Relaxed surfaces of LiOTi4C3N (R3m)

Miller indices refer to the conventional cell with roughly a = 3.0 Å, c = 36.7 Å. A slab's termination, or an adsorbate's site, needn't be the most stable one. Unless it was free, the lattice is the bulk crystal's, which may come from another functional.

A (0001) slab (3 C, 1 Li, 1 N, 1 O and 4 Ti atoms), relaxed in r2SCAN with the first 4 atoms held:
10
Lattice="3.0315 0 0 -1.5158 2.6254 0 0 0 25.6196" pbc="T T F"
Ti 0 0 10.954
C 0 1.75 12.164
Ti 1.516 0.875 13.471
C 0 0 14.657
O 0 0 7.488
Ti 0 1.75 8.379
C 1.516 0.875 9.69
Ti 0 1.75 15.969
N 1.516 0.875 17.079
Li 0 0 17.991
